Relaxed crystal structures

MnFePd2 (P4/mmm), relaxed in r2SCAN:
{"group": "P4/mmm", "cell": {"a": 4.005, "c": 3.565}, "sites": [["Fe", "1a", 0, 0, 0], ["Mn", "1c", 0.5, 0.5, 0], ["Pd", "2e", 0, 0.5, 0.5]]}

Mn4FePd3 (I4/mmm), relaxed in r2SCAN:
{"group": "I4/mmm", "cell": {"a": 5.585, "c": 7.331}, "sites": [["Fe", "2a", 0, 0, 0], ["Pd", "2b", 0, 0, 0.5], ["Pd", "4c", 0, 0.5, 0], ["Mn", "8f", 0.25, 0.25, 0.25]]}

FePd3B (Pnma), relaxed in r2SCAN:
{"group": "Pnma", "cell": {"a": 5.466, "b": 8.352, "c": 5.902}, "sites": [["Fe", "4c", 0.1279, 0.25, 0.9639], ["B", "4b", 0, 0, 0.5], ["Pd", "4c", 0.5722, 0.25, 0.0953], ["Pd", "8d", 0.3303, 0.0352, 0.6795]]}

Fe2Pd4As (P-4m2), relaxed in r2SCAN:
{"group": "P-4m2", "cell": {"a": 3.903, "c": 6.995}, "sites": [["As", "1a", 0, 0, 0], ["Fe", "2g", 0, 0.5, 0.2441], ["Pd", "2g", 0, 0.5, 0.7869], ["Pd", "1c", 0.5, 0.5, 0.5], ["Pd", "1d", 0, 0, 0.5]]}

Mn2FePd5As (I-4m2), relaxed in r2SCAN:
{"group": "I-4m2", "cell": {"a": 3.964, "c": 34.981}, "sites": [["As", "2a", 0, 0, 0], ["As", "2c", 0, 0.5, 0.25], ["Fe", "4f", 0, 0.5, 0.0466], ["Pd", "4f", 0, 0.5, 0.958], ["Pd", "4e", 0, 0, 0.0986], ["Pd", "4e", 0, 0, 0.4013], ["Mn", "4f", 0, 0.5, 0.1506], ["Mn", "4f", 0, 0.5, 0.8492], ["Pd", "4e", 0, 0, 0.2051], ["Pd", "4e", 0, 0, 0.295]]}

MnFePd3 (I41/amd), relaxed in r2SCAN:
{"group": "I4_1/amd", "origin": 1, "cell": {"a": 3.933, "c": 37.186}, "sites": [["Mn", "8e", 0, 0, 0.2499], ["Fe", "8e", 0, 0, 0.1488], ["Pd", "8e", 0, 0, 0.0491], ["Pd", "8e", 0, 0, 0.3507], ["Pd", "8e", 0, 0, 0.4505]]}

Mn2FePd6Cu (I-4m2), relaxed in r2SCAN:
{"group": "I-4m2", "cell": {"a": 3.925, "c": 37.163}, "sites": [["Mn", "4f", 0, 0.5, 0], ["Mn", "4e", 0, 0, 0.2495], ["Fe", "4f", 0, 0.5, 0.1009], ["Cu", "4e", 0, 0, 0.1499], ["Pd", "4e", 0, 0, 0.0496], ["Pd", "4e", 0, 0, 0.4506], ["Pd", "4f", 0, 0.5, 0.8989], ["Pd", "4e", 0, 0, 0.3511], ["Pd", "4f", 0, 0.5, 0.2012], ["Pd", "4f", 0, 0.5, 0.7994]]}

MnFePd2Pt (I41/amd), relaxed in r2SCAN:
{"group": "I4_1/amd", "origin": 1, "cell": {"a": 3.918, "c": 37.599}, "sites": [["Mn", "8e", 0, 0, 0.2504], ["Fe", "8e", 0, 0, 0.151], ["Pt", "8e", 0, 0, 0.0496], ["Pd", "8e", 0, 0, 0.3514], ["Pd", "8e", 0, 0, 0.4502]]}

Mn2FePd6Zn (I-4m2), relaxed in r2SCAN:
{"group": "I-4m2", "cell": {"a": 3.933, "c": 37.483}, "sites": [["Mn", "4f", 0, 0.5, -0.0007], ["Mn", "4e", 0, 0, 0.2495], ["Fe", "4f", 0, 0.5, 0.0979], ["Zn", "4e", 0, 0, 0.1515], ["Pd", "4e", 0, 0, 0.0498], ["Pd", "4e", 0, 0, 0.4503], ["Pd", "4f", 0, 0.5, 0.8986], ["Pd", "4e", 0, 0, 0.351], ["Pd", "4f", 0, 0.5, 0.2016], ["Pd", "4f", 0, 0.5, 0.7989]]}
